Relaxed structures: R-3c LaAlO3(11-20) on I-42d CuBS2(101)

2 cells of LaAlO3(11-20) on 3 of CuBS2(101), with [1-102] along [1-3-1]; the film is strained by −1.3% and −3.6% in the plane and +1.2% along its normal. The learned potential PET-MAD placed the film on the substrate, for up to three pairs of terminations. DFT then relaxed up to 6 Å on each side of the interface, with the rest of the substrate held and the rest of the film rigid, and the same atoms of each slab alone.

The strained slab of R-3c LaAlO3(11-20) alone (28 Al, 28 La and 84 O atoms), relaxed in r2SCAN+rVV10:
140
Lattice="7.4615 5.1469 0 -7.4615 5.1469 0 0 0 32" pbc="T T F"
O -1.781 1.647 6.814
O -5.468 4.86 6.814
O 1.994 4.86 6.814
O -1.781 6.793 6.814
La 0.106 0.679 7.74
O 0.106 3.253 7.741
La 0.106 5.826 7.74
O 0.106 8.4 7.741
La -3.624 5.826 7.8
La 3.837 5.826 7.8
Al -1.744 3.06 7.948
O -3.625 3.253 7.866
O 3.837 3.253 7.866
Al 1.956 3.445 7.947
Al -1.743 8.207 7.948
Al 1.956 8.592 7.947
O 1.925 1.864 8.982
O -1.713 4.641 8.982
O 5.749 4.641 8.982
O 1.925 7.011 8.982
O -1.708 2.104 9.455
O -5.542 4.402 9.455
O 1.92 4.402 9.455
O -1.708 7.251 9.455
O -3.625 5.826 10.47
O 3.837 5.826 10.47
La -3.625 3.253 10.579
La 0.106 3.253 10.607
La 3.837 3.253 10.579
Al -5.484 5.829 10.575
Al -1.765 5.824 10.575
Al 1.977 5.829 10.575
Al 5.696 5.824 10.575
La 0.106 8.4 10.607
O 0.106 0.679 10.669
O 0.106 5.826 10.669
O 2.041 2.072 11.814
O -1.828 4.433 11.814
O 5.633 4.433 11.814
O 2.041 7.219 11.814
O -1.836 1.851 12.064
O -5.413 4.654 12.064
O 2.048 4.654 12.063
O -1.836 6.998 12.064
O 0.107 3.252 13.161
O 0.107 8.399 13.161
La 0.104 0.68 13.285
Al -1.759 3.253 13.294
Al 1.972 3.253 13.294
La -3.627 5.827 13.304
La 0.104 5.827 13.285
La 3.834 5.827 13.304
Al -1.759 8.4 13.294
Al 1.972 8.4 13.294
O -3.624 3.252 13.426
O 3.837 3.252 13.426
O 1.888 1.902 14.582
O -1.674 4.603 14.582
O 5.788 4.603 14.582
O 1.888 7.049 14.582
O -1.673 2.032 14.713
O -5.574 4.474 14.713
O 1.888 4.474 14.713
O -1.674 7.178 14.713
O -3.624 5.825 15.868
O 3.838 5.825 15.868
La -3.627 3.253 15.991
La 0.103 3.253 16.011
La 3.835 3.253 15.991
Al -5.49 5.826 16
Al -1.759 5.826 16.001
Al 1.972 5.826 16
Al 5.703 5.826 16.001
La 0.104 8.4 16.011
O 0.107 0.678 16.133
O 0.107 5.825 16.133
O 2.057 2.03 17.289
O -1.843 4.476 17.289
O 5.619 4.476 17.289
O 2.057 7.177 17.289
O -1.843 1.901 17.419
O -5.404 4.605 17.42
O 2.057 4.605 17.42
O -1.843 7.048 17.419
O 0.107 3.252 18.574
O 0.107 8.399 18.574
La 0.104 0.68 18.698
Al -1.759 3.253 18.707
Al 1.972 3.253 18.707
La -3.627 5.827 18.717
La 0.104 5.827 18.698
La 3.834 5.827 18.717
Al -1.759 8.4 18.707
Al 1.972 8.4 18.707
O -3.624 3.252 18.839
O 3.837 3.252 18.839
O 1.898 1.854 19.935
O -1.683 4.65 19.936
O 5.779 4.65 19.936
O 1.898 7.001 19.935
O -1.69 2.066 20.168
O -5.557 4.438 20.169
O 1.905 4.438 20.169
O -1.69 7.213 20.168
O -3.624 5.826 21.317
O 3.837 5.826 21.317
La -3.627 3.254 21.375
La 0.103 3.255 21.405
La 3.835 3.254 21.375
Al -5.494 5.821 21.418
Al -1.755 5.832 21.418
Al 1.968 5.821 21.418
Al 5.707 5.832 21.418
La 0.103 8.402 21.405
O 0.106 0.679 21.509
O 0.106 5.826 21.509
O 2.025 2.101 22.535
O -1.811 4.404 22.535
O 5.65 4.404 22.535
O 2.025 7.248 22.535
O -1.805 1.865 22.996
O -5.441 4.642 22.996
O 2.021 4.642 22.996
O -1.805 7.012 22.996
Al 1.988 3.064 24.039
Al -1.774 3.442 24.04
Al 1.988 8.211 24.039
Al -1.774 8.589 24.04
O 0.107 3.254 24.125
O 0.107 8.401 24.125
La 0.104 0.681 24.181
La -3.626 5.828 24.244
La 0.104 5.828 24.181
La 3.836 5.828 24.244
O -3.624 3.252 24.258
O 3.837 3.252 24.258
O 1.947 1.647 25.18
O -1.738 4.858 25.181
O 5.724 4.858 25.181
O 1.947 6.794 25.18
